Relaxed structures from a DFT study of the bcc Mo(110) / 45.5 O atoms per nm² / hcp Ru(0001) junction

They can include metastable forms and reference structures, such as a clean host or a free molecule. Learned potentials proposed many of the starting structures, and made any amorphous part.

The stack (Mo96O44Ru75), relaxed in r2SCAN under constraints:
215
Lattice="8.1495 0 0 1.4341 11.8579 0 0 0 42" pbc="T T F"
Mo 1.506 0.423 6.5
Mo 4.519 1.27 6.5
Mo 7.532 2.117 6.5
Mo 2.396 2.964 6.5
Mo 5.409 3.811 6.5
Mo 8.422 4.658 6.5
Mo 3.285 5.505 6.5
Mo 6.298 6.352 6.5
Mo 1.162 7.199 6.5
Mo 4.175 8.046 6.5
Mo 7.188 8.893 6.5
Mo 2.051 9.74 6.5
Mo 5.064 10.587 6.5
Mo 8.077 11.434 6.5
Mo 0 0 8.745
Mo 3.013 0.847 8.745
Mo 6.026 1.694 8.745
Mo 0.889 2.541 8.745
Mo 3.902 3.388 8.745
Mo 6.915 4.235 8.745
Mo 1.779 5.082 8.745
Mo 4.792 5.929 8.745
Mo 7.805 6.776 8.745
Mo 2.668 7.623 8.745
Mo 5.681 8.47 8.745
Mo 8.694 9.317 8.745
Mo 3.558 10.164 8.745
Mo 6.571 11.011 8.745
Mo 1.504 0.428 10.997
Mo 4.516 1.275 10.992
Mo 7.538 2.118 10.985
Mo 2.399 2.962 10.988
Mo 5.419 3.807 10.981
Mo 8.425 4.657 10.981
Mo 3.288 5.499 10.986
Mo 6.299 6.353 10.985
Mo 1.161 7.204 10.98
Mo 4.175 8.049 10.985
Mo 7.188 8.893 10.981
Mo 2.053 9.747 10.98
Mo 5.066 10.589 10.986
Mo 8.077 11.439 10.992
Mo 3.018 0.797 13.244
Mo 3.893 3.352 13.245
Mo 6.919 4.212 13.249
Mo 1.779 5.047 13.233
Mo 4.812 5.89 13.232
Mo 7.812 6.742 13.219
Mo 2.682 7.609 13.213
Mo 5.682 8.452 13.244
Mo 8.703 9.304 13.24
Mo 3.552 10.149 13.239
Mo 6.567 10.988 13.232
Mo 1.435 11.832 13.248
Mo 6.012 1.669 13.256
Mo 0.89 2.516 13.259
Mo 2.557 2.839 15.391
Mo 3.305 5.36 15.439
Mo 1.184 7.042 15.396
Mo 4.167 7.891 15.436
Mo 1.451 0.29 15.488
Mo 4.638 1.168 15.507
Mo 7.564 2.002 15.471
Mo 5.487 3.708 15.517
Mo 6.398 6.237 15.504
Mo 7.3 8.774 15.452
Mo 5.098 10.521 15.505
Mo 8.079 11.322 15.548
Mo 8.389 4.49 15.598
Mo 2.082 9.615 15.551
O 1.623 5.578 16.748
O 4.703 6.414 16.724
O 8.542 9.797 16.714
O 7.94 0.549 16.842
O 3.773 3.931 16.825
O 7.771 7.293 16.751
O 2.484 8.057 16.823
O 5.568 8.926 16.762
O 3.429 10.671 16.827
O 5.948 2.238 16.879
O 6.593 4.778 16.904
O 6.349 11.572 16.876
O 2.652 1.358 16.958
O 0.508 3.036 17.079
Mo 1.752 6.903 18.326
Mo 4.695 11.455 18.32
Mo 7.414 2.068 18.423
Mo 4.799 5.094 18.365
Mo 1.744 2.224 18.543
Mo 5.72 9.107 18.671
O 3.206 5.992 18.808
O 3.352 1.264 19.46
O 7.371 3.571 19.527
O 1.741 3.744 19.521
O 5.871 6.028 19.525
O 8.639 6.086 19.475
O 4.364 8.4 19.507
O 8.776 10.785 19.454
O 4.622 3.674 19.579
O 1.816 8.341 19.606
O 6.049 10.736 19.602
O 0.55 1.248 19.671
O 6.028 1.313 19.705
O 7.243 8.465 19.684
O 3.362 10.838 19.672
Mo 4.503 2.232 20.662
Mo 8.487 4.517 20.693
Mo 7.148 6.672 20.681
Mo 3.063 9.269 20.815
Mo 7.486 11.525 20.796
Mo 8.67 9.315 20.858
Mo 1.876 11.509 20.914
O 4.539 0.508 22.14
O 3.185 2.844 22.149
O 7.129 5.203 22.123
O 8.493 7.58 22.063
O 1.759 0.485 22.216
O 7.228 0.468 22.242
O 5.788 2.827 22.188
O 0.378 2.95 22.18
O 1.677 5.248 22.158
O 5.89 7.58 22.162
O 3.085 7.738 22.226
O 4.428 9.948 22.243
O 7.265 10.004 22.178
O 4.461 5.268 22.252
O 1.783 10.007 22.312
Mo 1.736 2.043 23.478
Mo 7.205 2.064 23.532
Mo 3.092 4.469 23.472
Mo 5.801 4.45 23.521
Mo 4.464 6.849 23.478
Mo 1.706 6.884 23.503
Mo 5.889 9.205 23.496
Mo 4.5 11.57 23.516
Mo 4.483 2.046 23.601
Mo 8.543 4.467 23.603
Mo 7.208 6.894 23.611
Mo 3.063 9.255 23.731
Mo 7.381 11.475 23.703
Ru 1.696 0.501 25.656
Ru 4.447 0.503 25.693
Ru 7.191 0.509 25.735
Ru 0.385 2.856 25.694
Ru 3.087 2.899 25.663
Ru 5.822 2.903 25.687
Ru 1.758 5.261 25.671
Ru 4.454 5.257 25.656
Ru 7.164 5.259 25.7
Ru 3.113 7.602 25.71
Ru 5.834 7.65 25.689
Ru 8.562 7.685 25.676
Ru 1.725 10.046 25.741
Ru 4.518 10.016 25.707
Ru 7.235 9.97 25.738
Ru 4.501 11.593 27.849
Ru 1.742 2.082 27.852
Ru 4.451 2.096 27.866
Ru 7.159 2.095 27.874
Ru 3.108 4.462 27.868
Ru 5.816 4.468 27.876
Ru 8.541 4.47 27.86
Ru 1.745 6.836 27.859
Ru 4.476 6.829 27.866
Ru 7.204 6.842 27.866
Ru 3.122 9.216 27.852
Ru 5.852 9.213 27.873
Ru 8.58 9.202 27.891
Ru 1.809 11.577 27.888
Ru 7.233 11.578 27.871
Ru 1.723 0.519 29.982
Ru 4.433 0.516 29.98
Ru 7.155 0.522 29.976
Ru 0.379 2.89 29.967
Ru 3.09 2.889 29.974
Ru 5.809 2.886 29.982
Ru 1.748 5.261 29.974
Ru 4.462 5.261 29.98
Ru 7.181 5.259 29.977
Ru 3.123 7.632 29.968
Ru 5.835 7.631 29.975
Ru 8.555 7.626 29.988
Ru 1.782 10.003 29.994
Ru 4.496 10.004 29.971
Ru 7.209 10.004 29.977
Ru 1.732 2.096 32.09
Ru 4.448 2.096 32.09
Ru 7.165 2.096 32.09
Ru 3.105 4.468 32.09
Ru 5.822 4.468 32.09
Ru 8.538 4.468 32.09
Ru 1.762 6.839 32.09
Ru 4.479 6.839 32.09
Ru 7.195 6.839 32.09
Ru 3.136 9.211 32.09
Ru 5.852 9.211 32.09
Ru 8.569 9.211 32.09
Ru 1.793 11.582 32.09
Ru 4.509 11.582 32.09
Ru 7.226 11.582 32.09
Ru 1.719 0.518 34.211
Ru 4.436 0.518 34.211
Ru 7.152 0.518 34.211
Ru 0.376 2.89 34.211
Ru 3.093 2.89 34.211
Ru 5.809 2.89 34.211
Ru 1.75 5.261 34.211
Ru 4.466 5.261 34.211
Ru 7.183 5.261 34.211
Ru 3.123 7.633 34.211
Ru 5.84 7.633 34.211
Ru 8.556 7.633 34.211
Ru 1.78 10.004 34.211
Ru 4.497 10.004 34.211
Ru 7.213 10.004 34.211

The stack (Mo98O44Ru75), relaxed in r2SCAN under constraints:
217
Lattice="8.1495 0 0 1.4341 11.8579 0 0 0 42" pbc="T T F"
Mo 1.506 0.423 6.5
Mo 4.519 1.27 6.5
Mo 7.532 2.117 6.5
Mo 2.396 2.964 6.5
Mo 5.409 3.811 6.5
Mo 8.422 4.658 6.5
Mo 3.285 5.505 6.5
Mo 6.298 6.352 6.5
Mo 1.162 7.199 6.5
Mo 4.175 8.046 6.5
Mo 7.188 8.893 6.5
Mo 2.051 9.74 6.5
Mo 5.064 10.587 6.5
Mo 8.077 11.434 6.5
Mo 0 0 8.745
Mo 3.013 0.847 8.745
Mo 6.026 1.694 8.745
Mo 0.889 2.541 8.745
Mo 3.902 3.388 8.745
Mo 6.915 4.235 8.745
Mo 1.779 5.082 8.745
Mo 4.792 5.929 8.745
Mo 7.805 6.776 8.745
Mo 2.668 7.623 8.745
Mo 5.681 8.47 8.745
Mo 8.694 9.317 8.745
Mo 3.558 10.164 8.745
Mo 6.571 11.011 8.745
Mo 1.498 0.428 10.986
Mo 4.518 1.277 10.982
Mo 7.534 2.123 10.988
Mo 2.404 2.96 10.982
Mo 5.411 3.823 10.985
Mo 8.423 4.652 10.991
Mo 3.283 5.513 10.998
Mo 6.297 6.347 10.985
Mo 1.157 7.203 10.991
Mo 4.175 8.043 10.985
Mo 7.188 8.888 10.98
Mo 2.054 9.73 10.979
Mo 5.062 10.596 10.982
Mo 8.079 11.429 10.982
Mo 6.034 1.68 13.206
Mo 0.897 2.522 13.246
Mo 3.909 3.373 13.242
Mo 1.776 5.052 13.244
Mo 7.798 6.742 13.237
Mo 5.681 8.437 13.206
Mo 3.546 10.143 13.237
Mo 6.595 10.981 13.195
Mo 1.467 11.826 13.23
Mo 3.033 0.825 13.262
Mo 6.91 4.227 13.254
Mo 4.8 5.885 13.262
Mo 2.648 7.596 13.279
Mo 8.7 9.298 13.258
Mo 4.519 1.155 15.371
Mo 7.634 2.045 15.361
Mo 7.25 8.773 15.423
Mo 5.053 10.453 15.405
Mo 1.555 0.296 15.536
Mo 2.439 2.851 15.528
Mo 8.454 4.56 15.537
Mo 3.333 5.336 15.481
Mo 6.328 6.255 15.544
Mo 1.155 7.077 15.494
Mo 4.184 7.938 15.451
Mo 8.13 11.365 15.467
Mo 5.459 3.582 15.609
Mo 2.09 9.645 15.603
O 4.596 6.462 16.701
O 8.473 9.817 16.7
O 6.483 11.568 16.701
O 7.963 0.594 16.795
O 0.713 3 16.803
O 1.694 5.626 16.819
O 2.533 8.004 16.802
O 3.554 10.735 16.835
O 3.024 1.447 16.895
O 3.775 3.853 16.857
O 6.761 4.736 16.879
O 5.387 9.005 16.882
O 7.408 7.407 16.964
O 5.826 2.409 17.55
Mo 5.367 10.678 18.172
Mo 7.758 1.899 18.37
Mo 2.8 6.454 18.373
Mo 3.886 2.413 18.535
Mo 6.602 8.599 18.507
Mo 6.532 4.037 18.709
O 4.064 5.543 18.959
O 3.978 0.579 19.345
O 1.16 0.926 19.398
O 1.404 10.264 19.38
O 6.887 10.289 19.418
O 1.445 5.775 19.549
O 4.11 10.257 19.543
O 6.734 0.857 19.616
O 2.517 3.27 19.559
O 8.105 3.419 19.623
O 6.865 5.637 19.619
O 2.704 7.917 19.596
O 5.326 7.974 19.594
O 8.084 8.03 19.626
O 5.14 3.437 19.835
Mo 2.608 1.536 20.639
Mo 5.167 1.64 20.666
Mo 8.247 11.028 20.687
Mo 2.657 11.148 20.651
Mo 1.284 4.275 20.779
Mo 8.118 6.381 20.789
Mo 1.315 8.799 20.843
Mo 3.928 8.79 20.829
O 5.316 0.063 22.149
O 1.266 2.498 22.096
O 2.578 0.074 22.201
O 8.038 0.068 22.169
O 3.917 2.422 22.166
O 6.562 2.416 22.199
O 8.048 4.842 22.217
O 1.267 7.211 22.231
O 6.792 7.17 22.239
O 8.086 9.579 22.158
O 2.561 4.868 22.263
O 5.312 4.857 22.323
O 3.964 7.292 22.279
O 5.29 9.529 22.258
O 2.611 9.623 22.273
Mo 8.007 1.674 23.51
Mo 5.352 6.424 23.548
Mo 5.311 1.635 23.639
Mo 2.57 1.658 23.641
Mo 6.658 4.032 23.556
Mo 3.952 4.061 23.555
Mo 2.598 6.48 23.616
Mo 6.757 8.789 23.55
Mo 5.373 11.133 23.575
Mo 1.252 4.054 23.689
Mo 8.089 6.485 23.71
Mo 3.966 8.793 23.73
Mo 2.621 11.141 23.704
Mo 8.127 11.089 23.663
Ru 3.945 2.469 25.748
Ru 6.674 2.469 25.725
Ru 5.324 4.839 25.717
Ru 2.59 0.107 25.768
Ru 5.301 0.092 25.756
Ru 8.003 0.112 25.769
Ru 1.223 2.451 25.754
Ru 2.619 4.843 25.751
Ru 8.025 4.83 25.772
Ru 3.984 7.201 25.788
Ru 6.699 7.23 25.769
Ru 1.279 7.264 25.792
Ru 2.606 9.573 25.816
Ru 5.382 9.589 25.758
Ru 8.102 9.555 25.779
Ru 2.594 1.677 27.948
Ru 5.31 1.674 27.946
Ru 8.019 1.683 27.948
Ru 1.253 4.046 27.945
Ru 3.969 4.046 27.945
Ru 6.677 4.041 27.945
Ru 2.615 6.413 27.942
Ru 5.343 6.408 27.94
Ru 8.066 6.416 27.941
Ru 3.998 8.798 27.944
Ru 6.721 8.798 27.941
Ru 2.66 11.16 27.944
Ru 5.372 11.161 27.946
Ru 8.085 11.151 27.943
Ru 1.279 8.788 27.976
Ru 8.012 0.098 30.047
Ru 3.987 7.21 30.044
Ru 6.698 7.211 30.046
Ru 2.581 0.097 30.054
Ru 5.297 0.097 30.053
Ru 1.236 2.467 30.053
Ru 3.953 2.469 30.054
Ru 6.669 2.466 30.054
Ru 2.611 4.84 30.053
Ru 5.327 4.842 30.052
Ru 8.041 4.84 30.051
Ru 1.268 7.207 30.063
Ru 2.643 9.586 30.062
Ru 5.359 9.581 30.052
Ru 8.073 9.587 30.062
Ru 2.593 1.675 32.165
Ru 5.31 1.675 32.165
Ru 8.026 1.675 32.165
Ru 1.25 4.047 32.165
Ru 3.966 4.047 32.165
Ru 6.683 4.047 32.165
Ru 2.623 6.418 32.165
Ru 5.34 6.418 32.165
Ru 8.056 6.418 32.165
Ru 1.28 8.79 32.165
Ru 3.997 8.79 32.165
Ru 6.713 8.79 32.165
Ru 2.654 11.161 32.165
Ru 5.37 11.161 32.165
Ru 8.087 11.161 32.165
Ru 2.581 0.097 34.286
Ru 5.297 0.097 34.286
Ru 8.014 0.097 34.286
Ru 1.237 2.469 34.286
Ru 3.954 2.469 34.286
Ru 6.671 2.469 34.286
Ru 2.611 4.84 34.286
Ru 5.327 4.84 34.286
Ru 8.044 4.84 34.286
Ru 1.268 7.212 34.286
Ru 3.984 7.212 34.286
Ru 6.701 7.212 34.286
Ru 2.641 9.583 34.286
Ru 5.358 9.583 34.286
Ru 8.074 9.583 34.286

The stack (Mo95O44Ru75), relaxed in r2SCAN under constraints:
214
Lattice="8.1495 0 0 1.4341 11.8579 0 0 0 42" pbc="T T F"
Mo 1.506 0.423 6.5
Mo 4.519 1.27 6.5
Mo 7.532 2.117 6.5
Mo 2.396 2.964 6.5
Mo 5.409 3.811 6.5
Mo 8.422 4.658 6.5
Mo 3.285 5.505 6.5
Mo 6.298 6.352 6.5
Mo 1.162 7.199 6.5
Mo 4.175 8.046 6.5
Mo 7.188 8.893 6.5
Mo 2.051 9.74 6.5
Mo 5.064 10.587 6.5
Mo 8.077 11.434 6.5
Mo 0 0 8.745
Mo 3.013 0.847 8.745
Mo 6.026 1.694 8.745
Mo 0.889 2.541 8.745
Mo 3.902 3.388 8.745
Mo 6.915 4.235 8.745
Mo 1.779 5.082 8.745
Mo 4.792 5.929 8.745
Mo 7.805 6.776 8.745
Mo 2.668 7.623 8.745
Mo 5.681 8.47 8.745
Mo 8.694 9.317 8.745
Mo 3.558 10.164 8.745
Mo 6.571 11.011 8.745
Mo 1.504 0.437 10.991
Mo 4.522 1.27 10.986
Mo 7.532 2.123 10.988
Mo 2.402 2.968 10.986
Mo 5.412 3.81 10.983
Mo 8.424 4.657 10.993
Mo 3.281 5.507 10.999
Mo 6.294 6.351 10.989
Mo 1.16 7.199 10.979
Mo 4.173 8.043 10.985
Mo 7.19 8.897 10.979
Mo 2.052 9.734 10.976
Mo 5.066 10.589 10.986
Mo 8.077 11.439 10.978
Mo 3.026 0.823 13.236
Mo 6.039 1.685 13.24
Mo 6.916 4.207 13.246
Mo 1.791 5.045 13.242
Mo 4.793 5.889 13.241
Mo 7.795 6.743 13.241
Mo 2.675 7.598 13.248
Mo 5.668 8.442 13.235
Mo 8.693 9.298 13.228
Mo 3.562 10.145 13.213
Mo 6.59 10.993 13.245
Mo 1.435 11.827 13.205
Mo 0.893 2.519 13.274
Mo 3.903 3.366 13.252
Mo 1.47 0.264 15.37
Mo 1.206 7.046 15.404
Mo 4.256 7.965 15.391
Mo 5.126 10.461 15.437
Mo 4.639 1.164 15.518
Mo 7.533 1.93 15.541
Mo 2.527 2.85 15.488
Mo 5.461 3.693 15.531
Mo 8.408 4.522 15.49
Mo 6.308 6.24 15.524
Mo 7.23 8.769 15.477
Mo 1.985 9.593 15.549
Mo 8.126 11.317 15.507
Mo 3.334 5.381 15.552
O 2.876 1.24 16.68
O 6.775 4.742 16.726
O 3.428 10.622 16.702
O 0.767 3.036 16.769
O 1.552 5.577 16.778
O 7.728 7.297 16.783
O 8.421 9.816 16.802
O 6.466 11.465 16.804
O 3.872 3.873 16.938
O 4.505 6.569 16.879
O 5.59 9.066 16.872
O 5.81 2.265 16.96
O 2.304 8.099 16.998
O 0.118 0.623 17.066
Mo 1.884 0.128 18.215
Mo 1.046 7.046 18.274
Mo 3.514 7.224 18.525
Mo 6.419 10.159 18.457
Mo 0.638 2.129 18.553
Mo 4.885 3.153 18.713
O 4.962 11.191 19.125
O 2.267 1.663 19.318
O 7.883 11.142 19.261
O 6.32 3.86 19.448
O 7.806 6.217 19.438
O 3.536 8.744 19.444
O 4.934 1.544 19.509
O 0.899 3.786 19.544
O 6.35 8.548 19.462
O 9.024 8.588 19.467
O 2.261 6.205 19.582
O 4.863 6.286 19.583
O 2.337 11.095 19.579
O 7.609 1.51 19.74
O 3.589 3.884 19.687
Mo 6.295 6.823 20.563
Mo 6.309 11.786 20.561
Mo 2.142 4.644 20.742
Mo 2.125 9.517 20.73
Mo 7.72 9.492 20.719
Mo 7.659 4.671 20.764
Mo 9.095 11.763 20.87
O 7.583 7.808 21.92
O 6.173 0.702 22.017
O 6.24 5.455 22.028
O 6.242 10.228 21.959
O 3.585 0.638 22.107
O 0.745 0.672 22.129
O 2.135 3.149 22.117
O 7.606 3.159 22.095
O 3.474 5.438 22.128
O 0.819 5.511 22.086
O 4.984 7.766 22.064
O 2.155 7.936 22.112
O 3.483 10.176 22.137
O 4.894 3.099 22.174
O 8.939 10.205 22.211
Mo 0.74 2.312 23.4
Mo 3.539 2.28 23.379
Mo 6.284 2.327 23.403
Mo 4.921 4.675 23.421
Mo 3.544 7.073 23.374
Mo 8.927 7.092 23.427
Mo 4.967 9.399 23.368
Mo 3.547 11.796 23.421
Mo 6.317 7.066 23.506
Mo 6.415 11.714 23.502
Mo 2.11 4.696 23.555
Mo 2.127 9.45 23.608
Ru 3.525 0.736 25.546
Ru 0.758 0.733 25.559
Ru 6.256 0.72 25.583
Ru 2.156 3.108 25.581
Ru 4.896 3.126 25.55
Ru 7.602 3.147 25.566
Ru 0.77 5.482 25.611
Ru 3.551 5.5 25.575
Ru 6.287 5.453 25.592
Ru 2.195 7.836 25.6
Ru 4.913 7.88 25.573
Ru 7.636 7.91 25.566
Ru 3.591 10.234 25.581
Ru 6.317 10.208 25.598
Ru 8.953 10.27 25.619
Ru 0.799 2.308 27.72
Ru 3.529 2.317 27.726
Ru 6.246 2.316 27.729
Ru 2.176 4.694 27.742
Ru 4.904 4.699 27.739
Ru 3.557 7.063 27.745
Ru 6.275 7.054 27.731
Ru 8.979 7.056 27.735
Ru 2.196 9.443 27.731
Ru 4.936 9.44 27.747
Ru 3.581 11.822 27.723
Ru 6.305 11.802 27.733
Ru 7.612 4.689 27.776
Ru 7.655 9.438 27.768
Ru 9.031 11.801 27.763
Ru 6.228 0.745 29.845
Ru 2.17 3.109 29.841
Ru 4.883 3.109 29.846
Ru 7.603 3.11 29.848
Ru 2.199 7.856 29.848
Ru 7.631 7.855 29.85
Ru 3.574 10.23 29.844
Ru 0.8 0.742 29.858
Ru 3.511 0.742 29.853
Ru 0.827 5.486 29.862
Ru 3.544 5.483 29.854
Ru 6.256 5.485 29.857
Ru 4.914 7.856 29.852
Ru 6.285 10.23 29.854
Ru 9.008 10.228 29.868
Ru 0.808 2.318 31.966
Ru 3.525 2.318 31.966
Ru 6.241 2.318 31.966
Ru 2.182 4.69 31.966
Ru 4.898 4.69 31.966
Ru 7.615 4.69 31.966
Ru 3.555 7.061 31.966
Ru 6.272 7.061 31.966
Ru 8.988 7.061 31.966
Ru 2.212 9.433 31.966
Ru 4.929 9.433 31.966
Ru 7.645 9.433 31.966
Ru 3.586 11.805 31.966
Ru 6.302 11.805 31.966
Ru 9.019 11.805 31.966
Ru 0.796 0.74 34.088
Ru 3.513 0.74 34.088
Ru 6.229 0.74 34.088
Ru 2.169 3.112 34.088
Ru 4.886 3.112 34.088
Ru 7.602 3.112 34.088
Ru 0.826 5.483 34.088
Ru 3.543 5.483 34.088
Ru 6.259 5.483 34.088
Ru 2.2 7.855 34.088
Ru 4.916 7.855 34.088
Ru 7.633 7.855 34.088
Ru 3.573 10.226 34.088
Ru 6.29 10.226 34.088
Ru 9.006 10.226 34.088

The stack (Mo95O44Ru76), relaxed in r2SCAN under constraints:
215
Lattice="8.1495 0 0 1.4341 11.8579 0 0 0 42" pbc="T T F"
Mo 1.506 0.423 6.5
Mo 4.519 1.27 6.5
Mo 7.532 2.117 6.5
Mo 2.396 2.964 6.5
Mo 5.409 3.811 6.5
Mo 8.422 4.658 6.5
Mo 3.285 5.505 6.5
Mo 6.298 6.352 6.5
Mo 1.162 7.199 6.5
Mo 4.175 8.046 6.5
Mo 7.188 8.893 6.5
Mo 2.051 9.74 6.5
Mo 5.064 10.587 6.5
Mo 8.077 11.434 6.5
Mo 0 0 8.745
Mo 3.013 0.847 8.745
Mo 6.026 1.694 8.745
Mo 0.889 2.541 8.745
Mo 3.902 3.388 8.745
Mo 6.915 4.235 8.745
Mo 1.779 5.082 8.745
Mo 4.792 5.929 8.745
Mo 7.805 6.776 8.745
Mo 2.668 7.623 8.745
Mo 5.681 8.47 8.745
Mo 8.694 9.317 8.745
Mo 3.558 10.164 8.745
Mo 6.571 11.011 8.745
Mo 1.504 0.437 10.992
Mo 4.522 1.27 10.987
Mo 7.532 2.124 10.988
Mo 2.402 2.967 10.986
Mo 5.412 3.811 10.984
Mo 8.424 4.656 10.993
Mo 3.281 5.507 10.999
Mo 6.293 6.35 10.988
Mo 1.16 7.199 10.979
Mo 4.173 8.043 10.985
Mo 7.189 8.897 10.98
Mo 2.051 9.733 10.976
Mo 5.064 10.59 10.987
Mo 8.076 11.439 10.978
Mo 3.024 0.823 13.24
Mo 6.037 1.685 13.241
Mo 6.915 4.207 13.249
Mo 1.792 5.044 13.241
Mo 4.794 5.892 13.245
Mo 7.797 6.743 13.24
Mo 2.678 7.599 13.246
Mo 5.67 8.443 13.235
Mo 8.694 9.298 13.225
Mo 3.564 10.145 13.214
Mo 6.589 10.993 13.247
Mo 1.435 11.828 13.204
Mo 0.891 2.52 13.276
Mo 3.903 3.366 13.255
Mo 1.469 0.267 15.379
Mo 1.209 7.046 15.395
Mo 4.238 7.958 15.41
Mo 5.119 10.454 15.441
Mo 4.638 1.161 15.519
Mo 7.532 1.926 15.545
Mo 2.525 2.848 15.49
Mo 5.46 3.689 15.536
Mo 8.41 4.524 15.489
Mo 6.301 6.242 15.526
Mo 7.227 8.769 15.469
Mo 1.994 9.605 15.542
Mo 8.124 11.319 15.495
Mo 3.339 5.38 15.554
O 2.876 1.238 16.685
O 6.779 4.743 16.723
O 3.431 10.63 16.715
O 0.764 3.033 16.765
O 1.558 5.583 16.773
O 7.739 7.304 16.772
O 8.439 9.816 16.781
O 6.468 11.46 16.802
O 3.859 3.867 16.932
O 4.515 6.563 16.89
O 5.602 9.068 16.883
O 5.793 2.258 16.973
O 2.343 8.11 16.979
O 0.12 0.627 17.088
Mo 1.891 0.133 18.235
Mo 1.066 7.068 18.257
Mo 3.526 7.234 18.538
Mo 6.41 10.168 18.458
Mo 0.639 2.126 18.553
Mo 4.872 3.128 18.717
O 4.991 11.214 19.145
O 2.278 1.681 19.315
O 7.881 11.143 19.262
O 6.33 3.863 19.403
O 7.793 6.248 19.385
O 0.912 3.818 19.484
O 6.346 8.561 19.456
O 9.03 8.592 19.477
O 3.537 8.756 19.461
O 4.964 1.555 19.577
O 2.266 6.209 19.575
O 4.853 6.296 19.603
O 2.345 11.106 19.611
O 3.598 3.891 19.694
O 7.636 1.526 19.786
Mo 6.31 6.852 20.547
Mo 6.335 11.792 20.618
Mo 2.137 4.633 20.737
Mo 7.651 4.7 20.652
Mo 7.716 9.484 20.738
Mo 2.119 9.52 20.751
Mo 9.074 11.76 20.887
O 6.185 5.436 21.958
O 7.57 7.809 21.952
O 6.246 10.216 22
O 6.188 0.679 22.106
O 0.827 5.536 22.05
O 4.972 7.771 22.099
O 3.594 0.617 22.167
O 0.734 0.663 22.188
O 2.139 3.135 22.151
O 4.902 3.065 22.233
O 7.6 3.181 22.152
O 3.464 5.429 22.168
O 2.136 7.943 22.161
O 3.469 10.164 22.179
O 8.934 10.199 22.228
Mo 0.767 2.257 23.446
Mo 3.536 2.26 23.439
Mo 4.904 4.669 23.448
Mo 3.529 7.072 23.414
Mo 4.954 9.395 23.408
Mo 6.257 2.253 23.466
Mo 6.277 7.061 23.521
Mo 8.927 7.088 23.462
Mo 3.546 11.765 23.473
Mo 2.147 4.686 23.584
Ru 7.613 4.652 23.624
Mo 6.407 11.668 23.566
Mo 2.102 9.456 23.655
Ru 0.753 0.704 25.617
Ru 3.517 0.71 25.596
Ru 2.161 3.08 25.617
Ru 4.878 3.095 25.592
Ru 7.591 3.06 25.646
Ru 3.54 5.472 25.618
Ru 6.24 5.456 25.64
Ru 2.184 7.808 25.642
Ru 4.902 7.846 25.606
Ru 7.621 7.895 25.617
Ru 3.581 10.207 25.636
Ru 6.245 0.696 25.653
Ru 0.8 5.472 25.659
Ru 6.299 10.175 25.656
Ru 8.937 10.246 25.675
Ru 0.798 2.282 27.783
Ru 3.519 2.288 27.802
Ru 6.225 2.29 27.795
Ru 2.171 4.66 27.809
Ru 4.887 4.663 27.806
Ru 7.602 4.664 27.836
Ru 3.545 7.037 27.803
Ru 6.265 7.035 27.79
Ru 8.966 7.035 27.786
Ru 2.187 9.414 27.784
Ru 4.921 9.409 27.801
Ru 7.642 9.405 27.828
Ru 3.571 11.791 27.779
Ru 6.293 11.775 27.795
Ru 9.019 11.771 27.819
Ru 0.787 0.715 29.912
Ru 3.499 0.712 29.911
Ru 6.218 0.718 29.904
Ru 2.157 3.082 29.911
Ru 4.872 3.082 29.918
Ru 7.592 3.083 29.908
Ru 0.814 5.46 29.914
Ru 3.53 5.46 29.911
Ru 6.245 5.458 29.911
Ru 2.188 7.829 29.902
Ru 4.902 7.829 29.907
Ru 7.619 7.827 29.921
Ru 3.562 10.202 29.902
Ru 6.273 10.203 29.909
Ru 8.996 10.199 29.925
Ru 0.797 2.292 32.024
Ru 3.513 2.292 32.024
Ru 6.23 2.292 32.024
Ru 2.17 4.664 32.024
Ru 4.887 4.664 32.024
Ru 7.603 4.664 32.024
Ru 3.544 7.035 32.024
Ru 6.26 7.035 32.024
Ru 8.977 7.035 32.024
Ru 2.201 9.407 32.024
Ru 4.917 9.407 32.024
Ru 7.634 9.407 32.024
Ru 3.574 11.778 32.024
Ru 6.291 11.778 32.024
Ru 9.007 11.778 32.024
Ru 0.785 0.714 34.145
Ru 3.501 0.714 34.145
Ru 6.218 0.714 34.145
Ru 2.158 3.086 34.145
Ru 4.874 3.086 34.145
Ru 7.591 3.086 34.145
Ru 0.815 5.457 34.145
Ru 3.531 5.457 34.145
Ru 6.248 5.457 34.145
Ru 2.188 7.829 34.145
Ru 4.905 7.829 34.145
Ru 7.621 7.829 34.145
Ru 3.562 10.2 34.145
Ru 6.278 10.2 34.145
Ru 8.995 10.2 34.145
